Relaxed structures from a DFT study of interstitial H near the interface of h-BN on monolayer MoS2

They can include metastable forms and reference structures, such as a clean host or a free molecule. Learned potentials proposed many of the starting structures, and made any amorphous part.

A periodic cell (B126HMo26N126S52, charge -1), relaxed in r2SCAN+rVV10:
331
Lattice="11.4384 0 0 0 19.8119 0 0 0 16.3476" pbc="T T T"
S 4.129 0.224 1.54
S 1.052 0.987 1.533
S 9.409 1.752 1.526
S 6.33 2.513 1.524
S 3.251 3.276 1.523
S 0.17 4.041 1.518
S 8.53 4.805 1.515
S 5.452 5.569 1.515
S 2.371 6.333 1.515
S 10.729 7.094 1.514
S 7.65 7.857 1.514
S 4.571 8.623 1.517
S 1.492 9.384 1.519
S 9.851 10.145 1.52
S 6.768 10.91 1.524
S 3.69 11.675 1.531
S 0.615 12.435 1.533
S 8.97 13.196 1.533
S 5.886 13.959 1.541
S 11.175 15.479 1.544
S 8.088 16.239 1.542
S 10.293 18.518 1.539
S 7.208 19.278 1.537
S 2.812 14.72 1.551
S 5.007 16.998 1.552
S 1.933 17.756 1.553
Mo 10.729 0.489 3.088
Mo 7.65 1.25 3.084
Mo 4.571 2.012 3.085
Mo 1.489 2.775 3.08
Mo 9.848 3.538 3.074
Mo 6.771 4.299 3.073
Mo 3.691 5.062 3.072
Mo 0.61 5.824 3.07
Mo 8.969 6.585 3.069
Mo 5.891 7.348 3.07
Mo 2.811 8.11 3.072
Mo 11.169 8.87 3.072
Mo 8.09 9.632 3.074
Mo 5.01 10.396 3.079
Mo 1.931 11.157 3.083
Mo 10.291 11.919 3.084
Mo 7.21 12.682 3.089
Mo 4.13 13.445 3.099
Mo 1.053 14.206 3.101
Mo 9.412 14.969 3.097
Mo 6.33 15.731 3.103
Mo 3.251 16.492 3.11
Mo 0.173 17.254 3.103
Mo 8.531 18.016 3.095
Mo 5.45 18.776 3.101
Mo 2.371 19.537 3.1
S 1.047 1.003 4.645
S 9.408 1.765 4.637
S 6.333 2.525 4.636
S 3.25 3.288 4.634
S 0.167 4.05 4.63
S 8.53 4.81 4.628
S 5.453 5.572 4.627
S 2.37 6.333 4.626
S 10.728 7.092 4.626
S 7.65 7.852 4.627
S 4.571 8.614 4.628
S 1.49 9.373 4.63
S 9.849 10.133 4.632
S 6.769 10.896 4.636
S 3.689 11.658 4.642
S 0.612 12.419 4.644
S 8.972 13.184 4.645
S 7.214 19.29 4.649
S 4.132 0.239 4.651
S 5.891 13.948 4.653
S 2.811 14.71 4.661
S 11.171 15.475 4.656
S 8.094 16.241 4.654
S 5.013 17.002 4.662
S 1.93 17.764 4.662
S 10.289 18.53 4.651
N 8.929 0 7.936
B 9.201 1.414 7.95
B 8.383 3.772 7.948
N 9.746 4.244 7.947
B 10.018 5.659 7.94
B 7.566 6.131 7.935
N 8.928 6.603 7.918
N 6.476 7.075 7.941
B 9.2 8.019 7.936
B 6.749 8.491 7.947
N 10.562 8.491 7.943
B 4.298 8.962 7.949
B 1.847 9.434 7.948
N 3.209 9.905 7.938
B 3.482 11.322 7.945
N 2.392 12.263 7.942
B 2.665 13.681 7.94
N 4.027 14.15 7.933
N 1.575 14.622 7.936
B 4.298 15.568 7.941
B 1.85 16.039 7.936
N 5.663 16.037 7.945
N 3.21 16.509 7.897
N 0.758 16.982 7.927
B 5.932 17.452 7.943
B 3.482 17.922 7.938
N 7.296 17.924 7.944
B 1.033 18.395 7.941
N 4.845 18.397 7.929
N 2.393 18.87 7.939
B 10.019 18.867 7.946
B 7.567 19.339 7.944
N 11.38 19.341 7.946
B 2.665 0.469 7.991
N 6.478 0.472 7.955
B 0.215 0.942 7.978
N 4.027 0.944 8.001
N 1.576 1.415 8.011
B 6.749 1.885 7.972
N 10.564 1.887 7.968
B 4.298 2.356 8.029
N 8.111 2.358 7.95
B 1.848 2.828 8.036
N 5.659 2.83 8.008
B 10.836 3.3 7.98
N 0.758 3.772 8.018
B 5.931 4.243 7.993
B 3.481 4.714 8.035
N 7.293 4.716 7.95
B 1.03 5.186 8.003
N 4.842 5.188 8.01
N 2.392 5.659 8.018
N 11.38 6.13 7.959
B 5.114 6.602 7.973
B 2.664 7.073 7.981
B 0.213 7.546 7.952
N 4.025 7.545 7.966
N 1.575 8.017 7.955
N 8.112 8.963 7.952
N 5.66 9.434 7.952
B 10.834 9.907 7.972
N 0.758 10.377 7.96
B 8.384 10.379 7.996
N 9.746 10.85 8.008
B 5.934 10.851 7.977
N 7.295 11.321 8.013
B 1.03 11.794 7.97
N 4.845 11.792 7.961
B 10.018 12.266 8.029
B 7.567 12.738 8.034
N 11.379 12.736 8.002
B 5.116 13.21 7.973
N 6.479 13.679 8.009
B 0.215 14.153 7.987
B 9.202 14.624 8.029
B 6.75 15.095 7.996
N 10.562 15.094 7.999
N 8.112 15.566 8.008
B 10.837 16.509 7.966
B 8.384 16.98 7.973
N 9.746 17.453 7.956
B 5.115 19.81 7.966
N 3.209 3.301 8.055
N 8.929 13.208 8.052
N 4.316 15.549 11.132
N 1.824 16.029 11.127
N 3.486 17.949 11.125
N 5.121 0.01 11.176
N 2.667 0.482 11.177
B 6.477 0.47 11.218
N 0.216 0.943 11.239
B 4.029 0.944 11.191
B 1.58 1.413 11.218
N 9.203 1.414 11.249
N 6.754 1.89 11.236
B 10.567 1.881 11.246
N 4.303 2.365 11.225
B 8.115 2.356 11.246
N 1.85 2.834 11.236
B 5.664 2.831 11.235
B 3.213 3.303 11.235
N 10.838 3.302 11.246
B 0.762 3.773 11.244
N 8.388 3.774 11.247
N 5.937 4.248 11.243
B 9.75 4.244 11.246
N 3.486 4.721 11.243
B 7.299 4.716 11.245
N 1.034 5.191 11.246
B 4.847 5.19 11.244
B 2.396 5.662 11.246
N 10.022 5.66 11.245
N 7.572 6.132 11.245
B 11.384 6.133 11.246
N 5.12 6.605 11.245
B 8.933 6.603 11.245
N 2.668 7.077 11.246
B 6.482 7.075 11.245
N 0.218 7.547 11.246
B 4.03 7.549 11.246
B 1.579 8.021 11.247
N 9.206 8.017 11.245
N 6.754 8.488 11.245
B 10.567 8.492 11.245
N 4.302 8.962 11.245
B 8.116 8.961 11.245
N 1.851 9.434 11.248
B 5.664 9.434 11.243
B 3.213 9.91 11.245
N 10.839 9.904 11.245
B 0.763 10.382 11.245
N 8.387 10.373 11.244
N 5.937 10.844 11.236
B 9.749 10.848 11.242
N 3.484 11.32 11.237
B 7.297 11.319 11.236
N 1.033 11.791 11.237
B 4.847 11.794 11.218
B 2.397 12.277 11.233
N 10.019 12.259 11.235
N 7.57 12.729 11.226
B 11.381 12.738 11.218
N 5.122 13.198 11.178
B 8.929 13.205 11.227
N 2.666 13.68 11.214
B 6.479 13.677 11.193
N 0.206 14.144 11.178
B 4.036 14.165 11.167
B 1.572 14.639 11.165
N 9.199 14.617 11.219
N 6.756 15.087 11.18
B 10.561 15.092 11.192
B 8.109 15.562 11.211
B 5.646 16.025 11.168
N 10.825 16.506 11.178
B 0.765 16.964 11.165
N 8.38 16.979 11.23
B 9.742 17.448 11.219
N 5.929 17.451 11.216
B 7.282 17.918 11.233
N 1.033 18.394 11.214
B 4.826 18.396 11.164
B 2.409 18.862 11.163
N 10.018 18.866 11.241
N 7.567 19.339 11.237
B 11.388 19.329 11.235
B 8.929 19.805 11.245
B 3.208 16.51 11.557
H 3.206 16.515 12.776
N 3.215 3.293 14.43
B 3.486 4.708 14.449
N 8.934 13.207 14.429
N 6.481 0.464 14.54
B 0.222 0.934 14.523
N 4.032 0.934 14.52
N 1.584 1.405 14.49
B 9.207 1.407 14.532
B 6.753 1.878 14.51
N 10.57 1.879 14.516
B 4.303 2.348 14.463
N 8.116 2.352 14.528
B 1.854 2.819 14.451
N 5.665 2.823 14.475
B 10.842 3.293 14.503
N 0.765 3.765 14.465
B 8.388 3.766 14.532
B 5.936 4.237 14.489
N 9.751 4.238 14.536
N 7.298 4.711 14.531
B 1.036 5.18 14.482
N 4.847 5.182 14.473
N 2.397 5.653 14.467
B 10.023 5.653 14.544
B 7.571 6.126 14.548
N 11.386 6.125 14.526
B 5.12 6.597 14.51
B 2.669 7.069 14.505
N 6.482 7.071 14.542
B 0.219 7.542 14.533
N 4.031 7.542 14.518
N 1.58 8.014 14.531
B 9.206 8.016 14.545
B 6.755 8.488 14.532
N 10.568 8.487 14.539
B 4.303 8.959 14.533
N 8.117 8.96 14.526
B 1.852 9.431 14.536
N 5.666 9.432 14.527
N 3.214 9.902 14.547
B 10.84 9.905 14.507
N 0.763 10.376 14.523
B 8.39 10.378 14.48
B 5.938 10.85 14.505
N 9.752 10.849 14.467
N 7.3 11.32 14.465
B 1.036 11.794 14.527
N 4.849 11.792 14.537
B 10.025 12.266 14.45
B 7.572 12.737 14.454
N 11.387 12.737 14.492
N 6.481 13.678 14.51
B 9.207 14.622 14.462
B 6.751 15.094 14.547
N 10.569 15.092 14.517
N 8.115 15.563 14.489
B 8.39 16.976 14.527
N 9.754 17.447 14.543
N 8.935 19.805 14.547
B 2.672 0.458 14.555
N 8.934 6.599 14.566
B 3.487 11.321 14.554
N 2.398 12.263 14.578
B 5.119 13.211 14.571
B 0.223 14.153 14.554
B 10.846 16.505 14.577
B 5.937 17.446 14.649
N 7.299 17.918 14.571
B 10.026 18.861 14.555
B 7.572 19.332 14.552
N 11.388 19.333 14.575
B 5.119 19.8 14.577
B 2.671 13.68 14.654
N 4.032 14.15 14.695
N 1.581 14.622 14.689
N 5.664 16.032 14.681
N 0.767 16.975 14.7
B 1.04 18.389 14.655
N 4.847 18.389 14.696
N 2.401 18.86 14.689
B 4.3 15.567 14.797
B 1.861 16.036 14.802
B 3.487 17.912 14.8
N 3.216 16.505 15.008

A periodic cell (B126HMo26N126S52, charge -1), relaxed in r2SCAN+rVV10:
331
Lattice="11.4384 0 0 0 19.8119 0 0 0 16.3476" pbc="T T T"
S 4.974 0.289 1.526
S 1.895 1.05 1.525
S 10.254 1.814 1.523
S 7.173 2.579 1.518
S 4.095 3.342 1.515
S 1.017 4.106 1.515
S 9.374 4.87 1.515
S 6.294 5.631 1.513
S 3.216 6.394 1.514
S 0.136 7.16 1.517
S 8.496 7.921 1.518
S 5.415 8.682 1.519
S 2.333 9.448 1.523
S 10.694 10.213 1.53
S 7.619 10.973 1.532
S 4.535 11.734 1.532
S 1.452 12.497 1.541
S 6.74 14.017 1.544
S 3.653 14.777 1.542
S 5.858 17.056 1.539
S 2.773 17.815 1.538
S 11.133 18.574 1.54
S 8.056 19.337 1.533
S 9.817 13.258 1.55
S 0.573 15.536 1.554
S 8.938 16.294 1.552
Mo 0.136 0.549 3.086
Mo 8.493 1.312 3.08
Mo 5.413 2.075 3.075
Mo 2.336 2.836 3.073
Mo 10.694 3.599 3.072
Mo 7.613 4.361 3.07
Mo 4.535 5.122 3.069
Mo 1.456 5.885 3.07
Mo 9.814 6.647 3.071
Mo 6.734 7.408 3.071
Mo 3.655 8.17 3.073
Mo 0.575 8.933 3.078
Mo 8.935 9.694 3.082
Mo 5.856 10.456 3.083
Mo 2.775 11.22 3.088
Mo 11.134 11.983 3.098
Mo 8.057 12.744 3.099
Mo 4.977 13.506 3.096
Mo 1.895 14.269 3.104
Mo 10.256 15.03 3.11
Mo 7.178 15.791 3.103
Mo 4.096 16.553 3.096
Mo 1.016 17.314 3.102
Mo 9.374 18.075 3.1
Mo 6.295 18.839 3.088
Mo 3.215 19.6 3.085
S 4.974 0.302 4.638
S 1.898 1.063 4.636
S 10.253 1.826 4.635
S 7.17 2.588 4.63
S 4.095 3.348 4.628
S 1.018 4.11 4.627
S 9.373 4.871 4.626
S 6.293 5.63 4.625
S 3.216 6.39 4.626
S 0.136 7.152 4.628
S 8.494 7.911 4.63
S 5.414 8.671 4.631
S 2.334 9.434 4.635
S 10.693 10.195 4.641
S 7.616 10.956 4.643
S 4.536 11.721 4.644
S 2.78 17.828 4.65
S 8.05 19.353 4.645
S 1.456 12.485 4.652
S 9.816 13.247 4.66
S 6.737 14.012 4.655
S 3.659 14.778 4.654
S 0.578 15.539 4.663
S 8.935 16.302 4.662
S 5.855 17.067 4.651
S 11.135 18.588 4.652
N 5.406 2.812 7.944
B 5.678 4.227 7.937
B 3.225 4.699 7.941
N 4.588 5.171 7.917
N 2.136 5.643 7.948
B 7.312 6.114 7.948
B 4.861 6.587 7.933
B 2.409 7.059 7.946
N 6.223 7.059 7.938
N 3.772 7.531 7.946
B 11.397 7.53 7.949
N 1.32 8.002 7.947
B 8.945 8.002 7.949
N 10.307 8.473 7.937
B 10.58 9.89 7.942
N 9.49 10.832 7.944
B 9.763 12.25 7.944
N 11.126 12.718 7.929
N 8.673 13.19 7.947
B 11.397 14.136 7.937
N 1.323 14.605 7.939
B 8.949 14.607 7.943
N 10.308 15.078 7.898
N 7.856 15.55 7.935
B 1.593 16.02 7.94
N 2.956 16.493 7.945
B 10.581 16.491 7.934
N 0.505 16.965 7.925
B 8.131 16.963 7.941
B 5.679 17.435 7.947
N 9.491 17.438 7.934
B 3.227 17.907 7.946
N 7.04 17.909 7.943
N 4.589 18.38 7.937
B 4.861 19.794 7.949
B 2.409 0.454 7.978
N 6.223 0.455 7.96
N 3.771 0.927 7.955
B 11.397 0.924 8.031
N 1.32 1.398 8.016
B 8.947 1.396 8.029
B 6.496 1.868 7.973
B 4.043 2.34 7.953
N 7.857 2.341 8.009
B 1.591 2.812 8.004
N 2.953 3.285 7.961
B 10.579 3.283 8.04
N 0.502 3.756 8.021
B 8.129 3.754 7.998
N 9.49 4.227 8.02
N 7.04 4.698 7.954
B 0.774 5.17 7.982
B 9.762 5.641 7.984
N 11.124 6.113 7.971
N 8.673 6.585 7.955
B 6.495 8.475 7.97
B 4.044 8.947 7.988
N 7.856 8.945 7.961
B 1.593 9.419 7.967
N 5.406 9.418 8.004
N 2.955 9.889 8.002
N 0.504 10.36 7.951
B 8.129 10.363 7.975
B 5.678 10.835 8.03
B 3.228 11.306 8.026
N 7.039 11.304 8.011
B 0.776 11.778 7.964
N 2.139 12.247 7.999
B 7.313 12.721 7.998
B 4.862 13.192 8.034
B 2.41 13.664 7.991
N 6.223 13.662 8.012
N 3.773 14.134 8.009
B 6.497 15.078 7.976
B 4.045 15.549 7.976
N 5.406 16.021 7.963
B 0.775 18.378 7.965
B 9.764 18.849 7.984
N 2.138 18.852 7.957
B 7.314 19.322 7.97
N 11.125 19.324 7.998
N 8.675 19.795 8.001
N 10.308 1.869 8.055
N 4.589 11.776 8.051
N 11.411 14.116 11.126
N 8.919 14.596 11.134
N 10.581 16.517 11.123
B 6.223 0.449 11.246
N 2.41 0.458 11.237
B 3.771 0.924 11.246
N 11.397 0.932 11.226
B 1.32 1.398 11.236
N 8.945 1.402 11.236
N 6.494 1.869 11.246
B 10.307 1.87 11.235
N 4.044 2.342 11.247
B 7.856 2.341 11.244
N 1.593 2.816 11.244
B 5.406 2.811 11.246
B 2.955 3.284 11.246
N 10.58 3.288 11.244
B 0.503 3.757 11.245
N 8.128 3.758 11.246
N 5.678 4.228 11.245
B 9.49 4.229 11.245
N 3.227 4.7 11.245
B 7.04 4.7 11.245
N 0.776 5.173 11.245
B 4.589 5.171 11.245
B 2.138 5.643 11.245
N 9.763 5.644 11.246
N 7.312 6.115 11.245
B 11.125 6.117 11.245
N 4.861 6.585 11.244
B 8.674 6.589 11.247
N 2.41 7.056 11.244
B 6.223 7.059 11.245
B 3.772 7.529 11.244
N 11.396 7.529 11.244
B 1.32 8.001 11.242
N 8.946 8.001 11.247
N 6.495 8.471 11.244
B 10.307 8.478 11.243
N 4.043 8.94 11.242
B 7.857 8.949 11.244
N 1.593 9.411 11.233
B 5.404 9.416 11.242
B 2.953 9.886 11.233
N 10.579 9.887 11.235
B 0.503 10.361 11.215
N 8.128 10.359 11.237
N 5.675 10.826 11.235
B 9.491 10.844 11.232
N 3.226 11.296 11.224
B 7.037 11.305 11.22
N 0.778 11.765 11.175
B 4.585 11.773 11.227
B 2.135 12.244 11.19
N 9.761 12.247 11.215
N 7.301 12.712 11.182
B 11.131 12.732 11.163
N 4.855 13.184 11.22
B 8.667 13.207 11.169
N 2.412 13.654 11.176
B 6.217 13.659 11.195
B 3.765 14.129 11.21
B 1.302 14.592 11.164
N 6.481 15.074 11.182
N 4.035 15.546 11.23
B 7.859 15.532 11.17
N 1.585 16.019 11.213
B 5.398 16.015 11.221
B 2.938 16.486 11.232
B 0.482 16.964 11.162
N 8.127 16.962 11.216
N 5.674 17.434 11.242
B 9.503 17.429 11.163
N 3.223 17.907 11.238
B 7.044 17.897 11.236
N 0.777 18.389 11.175
B 4.585 18.373 11.246
B 2.133 18.85 11.218
N 9.761 18.862 11.176
N 7.31 19.322 11.239
B 11.123 19.324 11.191
N 4.859 19.793 11.25
B 8.674 19.793 11.218
B 10.305 15.078 11.557
H 10.312 15.083 12.775
N 10.298 1.858 14.43
B 10.569 3.273 14.445
B 5.67 10.831 14.448
N 4.579 11.772 14.428
B 2.398 0.443 14.508
N 6.214 0.444 14.523
N 3.76 0.916 14.526
B 11.386 0.913 14.463
N 1.309 1.388 14.469
B 8.938 1.384 14.457
B 6.486 1.858 14.509
B 4.033 2.331 14.529
N 7.848 2.33 14.472
B 1.581 2.802 14.48
N 5.396 2.803 14.538
N 2.943 3.276 14.523
N 0.492 3.747 14.464
B 8.12 3.745 14.485
B 5.668 4.218 14.546
N 9.481 4.218 14.465
B 3.215 4.691 14.542
N 7.03 4.69 14.53
B 0.764 5.162 14.502
N 2.126 5.636 14.535
B 9.752 5.634 14.502
B 7.302 6.107 14.535
N 11.114 6.106 14.513
B 4.851 6.581 14.547
N 8.664 6.579 14.529
B 2.399 7.053 14.532
N 6.213 7.052 14.541
N 3.762 7.525 14.53
B 11.387 7.524 14.531
N 1.31 7.997 14.529
B 8.935 7.996 14.534
B 6.485 8.47 14.508
N 10.297 8.467 14.546
B 4.034 8.943 14.485
N 7.847 8.941 14.52
B 1.583 9.415 14.51
N 5.396 9.413 14.469
N 2.945 9.885 14.472
N 0.493 10.357 14.542
B 8.119 10.359 14.522
B 3.216 11.302 14.459
N 7.032 11.302 14.483
N 2.126 12.243 14.516
B 7.306 12.718 14.543
B 4.851 13.187 14.457
N 6.214 13.657 14.506
N 3.759 14.127 14.488
B 4.034 15.541 14.525
N 5.398 16.012 14.537
N 4.579 18.37 14.548
N 2.125 18.84 14.541
B 7.305 19.311 14.531
N 11.115 19.311 14.524
B 4.851 19.784 14.534
N 8.667 19.782 14.499
N 4.578 5.164 14.565
B 10.57 9.886 14.554
N 9.48 10.829 14.573
B 0.764 11.776 14.576
B 9.753 12.245 14.649
B 2.395 13.659 14.55
B 6.491 15.07 14.568
N 2.943 16.483 14.572
B 5.67 17.426 14.554
B 3.216 17.897 14.553
N 7.032 17.898 14.579
B 0.763 18.365 14.581
B 9.755 18.835 14.562
N 11.115 12.715 14.695
N 8.664 13.187 14.678
N 1.308 14.597 14.686
N 7.849 15.54 14.693
B 1.581 16.011 14.653
N 0.492 16.954 14.702
B 8.122 16.954 14.656
N 9.484 17.425 14.694
B 11.382 14.132 14.799
B 8.943 14.601 14.795
B 10.569 16.477 14.804
N 10.297 15.069 15.008

A periodic cell (B126HMo26N126S52, charge +1), relaxed in r2SCAN+rVV10:
331
Lattice="11.4384 0 0 0 19.8119 0 0 0 16.3476" pbc="T T T"
S 8 0.62 1.523
S 4.925 1.381 1.525
S 1.845 2.146 1.526
S 10.203 2.905 1.528
S 7.123 3.664 1.53
S 4.043 4.427 1.531
S 0.964 5.189 1.532
S 9.325 5.949 1.533
S 6.244 6.71 1.534
S 3.162 7.473 1.533
S 0.085 8.233 1.532
S 8.446 8.995 1.532
S 5.364 9.756 1.532
S 2.284 10.514 1.529
S 10.643 11.274 1.527
S 7.563 12.039 1.528
S 4.485 12.799 1.526
S 1.404 13.555 1.519
S 9.757 14.321 1.518
S 6.681 15.088 1.522
S 3.61 15.851 1.517
S 0.523 16.616 1.496
S 8.874 17.383 1.516
S 5.803 18.144 1.52
S 2.73 18.909 1.517
S 11.079 19.675 1.518
Mo 6.242 0.107 3.078
Mo 3.165 0.87 3.078
Mo 0.085 1.633 3.079
Mo 8.443 2.392 3.083
Mo 5.364 3.154 3.085
Mo 2.284 3.918 3.086
Mo 10.644 4.679 3.087
Mo 7.564 5.44 3.089
Mo 4.483 6.203 3.089
Mo 1.404 6.966 3.089
Mo 9.765 7.727 3.089
Mo 6.685 8.489 3.089
Mo 3.604 9.25 3.088
Mo 0.525 10.011 3.086
Mo 8.885 10.773 3.085
Mo 5.804 11.535 3.084
Mo 2.724 12.295 3.08
Mo 11.081 13.057 3.076
Mo 8.001 13.821 3.077
Mo 4.923 14.581 3.076
Mo 1.843 15.343 3.062
Mo 10.199 16.108 3.062
Mo 7.12 16.87 3.073
Mo 4.044 17.632 3.072
Mo 0.964 18.396 3.062
Mo 9.32 19.158 3.073
S 8.003 0.611 4.634
S 4.923 1.373 4.637
S 1.844 2.137 4.637
S 10.204 2.897 4.639
S 7.124 3.658 4.642
S 4.043 4.422 4.643
S 0.964 5.186 4.644
S 9.326 5.947 4.645
S 6.245 6.71 4.646
S 3.162 7.474 4.646
S 0.086 8.236 4.645
S 8.447 8.999 4.644
S 5.364 9.761 4.644
S 2.283 10.522 4.641
S 10.644 11.285 4.639
S 7.564 12.047 4.638
S 4.483 12.807 4.636
S 1.403 13.57 4.628
S 9.762 14.334 4.626
S 6.68 15.093 4.631
S 3.599 15.852 4.625
S 0.522 16.616 4.613
S 8.882 17.377 4.624
S 5.801 18.139 4.631
S 2.721 18.9 4.626
S 11.084 19.662 4.626
N 6.241 0.119 7.919
N 3.789 0.591 7.945
B 8.964 1.063 7.949
B 6.513 1.536 7.94
N 7.875 2.007 7.95
B 1.612 9.081 7.949
B 10.598 9.553 7.947
N 0.522 10.025 7.928
B 0.795 11.44 7.94
N 2.156 11.912 7.948
N 6.241 13.327 7.945
B 6.513 14.742 7.947
B 5.696 17.101 7.943
N 7.058 17.572 7.941
B 7.331 18.988 7.933
B 4.879 19.46 7.934
B 2.428 0.119 7.97
B 11.415 0.591 7.974
N 1.338 1.062 7.967
N 10.326 1.534 7.957
B 4.063 2.007 7.953
B 1.612 2.478 7.954
N 5.425 2.479 7.962
N 2.974 2.95 7.962
B 10.598 2.951 7.955
N 0.522 3.421 7.95
B 8.147 3.423 7.983
B 5.697 3.894 8.008
N 9.509 3.894 7.976
B 3.247 4.366 7.99
N 7.059 4.366 8.027
B 0.795 4.837 7.961
N 4.608 4.837 8.031
N 2.157 5.308 7.981
B 9.781 5.309 7.991
N 11.143 5.78 7.968
N 8.692 6.252 8.032
B 2.43 6.723 7.99
N 3.791 7.194 8.032
B 11.416 7.195 7.963
N 1.34 7.666 7.96
B 8.964 7.667 8.012
N 10.325 8.138 7.969
B 4.063 8.609 8.014
N 7.874 8.61 8.03
N 5.424 9.081 8.034
N 2.974 9.552 7.969
B 8.147 10.024 7.987
B 5.696 10.495 7.991
N 9.509 10.496 7.954
B 3.246 10.967 7.957
N 7.058 10.968 7.978
N 4.607 11.439 7.964
B 9.782 11.911 7.951
B 7.33 12.382 7.954
N 11.144 12.385 7.955
B 4.879 12.854 7.953
N 8.693 12.855 7.957
B 2.428 13.327 7.97
N 3.79 13.799 7.966
B 11.416 13.799 7.989
N 1.339 14.271 8.005
B 8.965 14.27 7.972
N 10.327 14.742 8.008
B 4.062 15.214 7.971
N 7.876 15.214 7.963
B 1.611 15.685 8.02
N 5.423 15.686 7.951
N 2.972 16.158 8.007
B 10.598 16.157 8.02
N 0.522 16.629 8.047
B 8.148 16.628 7.967
N 9.51 17.1 8.005
B 3.244 17.573 7.986
B 0.794 18.044 8.02
N 4.606 18.044 7.95
N 2.155 18.515 8.005
B 9.781 18.515 7.988
N 11.143 18.987 8.009
N 8.693 19.458 7.953
B 7.33 5.781 8.05
B 4.88 6.252 8.052
N 6.241 6.723 8.077
B 6.513 8.137 8.052
B 0.523 16.63 11.116
N 2.429 0.119 11.238
B 3.792 0.594 11.247
N 11.416 0.591 11.238
B 1.339 1.065 11.24
B 10.325 1.537 11.247
B 2.156 11.909 11.249
B 11.143 12.379 11.242
B 8.692 12.853 11.249
N 2.429 13.327 11.241
B 3.792 13.797 11.242
N 11.416 13.799 11.224
B 1.34 14.264 11.207
N 8.966 14.271 11.24
B 10.325 14.737 11.206
N 4.063 15.215 11.24
B 7.875 15.214 11.24
N 1.611 15.687 11.187
B 5.426 15.686 11.246
B 2.98 16.158 11.206
N 10.601 16.158 11.186
N 8.149 16.63 11.239
B 9.505 17.104 11.205
N 3.247 17.573 11.223
B 7.059 17.575 11.244
N 0.795 18.043 11.186
B 4.611 18.047 11.239
B 2.162 18.52 11.205
N 9.782 18.517 11.222
B 11.141 18.993 11.205
B 8.691 19.463 11.239
B 6.242 0.122 11.251
N 8.965 1.063 11.251
N 6.514 1.534 11.257
N 4.062 2.006 11.257
B 7.875 2.008 11.254
N 1.611 2.477 11.256
B 5.424 2.48 11.256
N 10.598 2.949 11.258
B 2.973 2.951 11.256
B 0.521 3.422 11.256
N 8.147 3.421 11.258
N 5.696 3.893 11.259
B 9.509 3.894 11.257
N 3.245 4.364 11.26
B 7.058 4.365 11.257
N 0.794 4.835 11.26
B 4.606 4.837 11.258
B 2.155 5.308 11.259
N 9.781 5.307 11.26
N 7.33 5.779 11.259
B 11.143 5.779 11.259
N 4.878 6.251 11.26
B 8.691 6.251 11.258
N 2.427 6.723 11.261
B 6.24 6.723 11.258
B 3.789 7.194 11.259
N 11.415 7.194 11.26
B 1.338 7.665 11.259
N 8.964 7.666 11.26
N 6.513 8.138 11.26
B 10.325 8.137 11.259
N 4.062 8.61 11.261
B 7.874 8.609 11.259
N 1.611 9.081 11.26
B 5.424 9.081 11.26
B 2.973 9.552 11.259
N 10.598 9.553 11.259
B 0.521 10.022 11.257
N 8.147 10.025 11.261
N 5.696 10.497 11.262
B 9.509 10.494 11.257
N 3.245 10.969 11.26
B 7.058 10.967 11.259
N 0.794 11.44 11.254
B 4.607 11.439 11.258
N 9.782 11.912 11.254
N 7.331 12.384 11.26
N 4.88 12.856 11.258
B 6.242 13.326 11.256
N 6.515 14.743 11.255
N 5.698 17.102 11.251
N 7.331 18.988 11.25
N 4.88 19.46 11.251
H 0.521 16.627 13.162
N 0.52 16.628 14.202
N 6.243 6.723 14.441
B 11.415 0.608 14.549
N 5.426 2.479 14.546
B 8.148 3.425 14.527
B 5.699 3.896 14.503
N 9.509 3.895 14.539
B 3.249 4.369 14.527
N 7.06 4.365 14.486
N 4.61 4.837 14.485
N 2.158 5.309 14.539
B 9.782 5.312 14.526
B 7.332 5.781 14.465
B 4.882 6.252 14.465
N 8.693 6.253 14.485
B 2.431 6.724 14.528
N 3.792 7.193 14.487
B 8.965 7.667 14.504
B 6.515 8.136 14.465
N 10.326 8.139 14.547
B 4.065 8.606 14.504
N 7.876 8.61 14.487
N 5.425 9.079 14.485
N 2.975 9.55 14.55
B 8.147 10.021 14.529
B 5.697 10.49 14.528
N 7.058 10.965 14.54
B 11.414 13.788 14.521
N 1.341 14.267 14.512
N 10.322 14.74 14.507
B 1.657 15.642 14.457
B 10.536 16.134 14.454
N 2.973 16.154 14.507
N 9.503 17.097 14.505
B 3.249 17.575 14.517
B 0.804 18.107 14.453
N 2.153 18.52 14.506
B 9.773 18.52 14.513
N 11.142 18.991 14.503
B 2.432 0.136 14.552
N 6.24 0.117 14.583
N 3.79 0.593 14.57
N 1.338 1.065 14.558
B 8.963 1.067 14.559
B 6.513 1.537 14.564
N 10.325 1.536 14.562
B 4.065 2.013 14.56
N 7.876 2.005 14.556
B 1.613 2.487 14.567
N 2.975 2.952 14.555
B 10.598 2.957 14.563
N 0.522 3.424 14.571
B 0.796 4.841 14.558
N 11.144 5.782 14.551
B 11.417 7.196 14.555
N 1.341 7.666 14.559
B 1.613 9.079 14.568
B 10.599 9.551 14.567
N 0.523 10.026 14.587
N 9.509 10.497 14.56
B 3.249 10.96 14.564
B 0.796 11.435 14.577
N 4.608 11.436 14.557
N 2.158 11.909 14.576
B 9.779 11.907 14.565
B 7.327 12.375 14.567
N 11.144 12.387 14.559
B 4.882 12.846 14.572
N 8.69 12.852 14.566
B 2.438 13.312 14.558
N 6.24 13.323 14.578
N 3.79 13.795 14.563
B 8.95 14.26 14.552
B 6.509 14.734 14.576
B 4.071 15.202 14.554
N 7.872 15.211 14.56
N 5.422 15.682 14.57
B 8.13 16.623 14.552
B 5.691 17.097 14.568
N 7.053 17.57 14.57
N 4.6 18.042 14.554
B 7.326 18.987 14.569
B 4.878 19.462 14.572
N 8.693 19.455 14.55
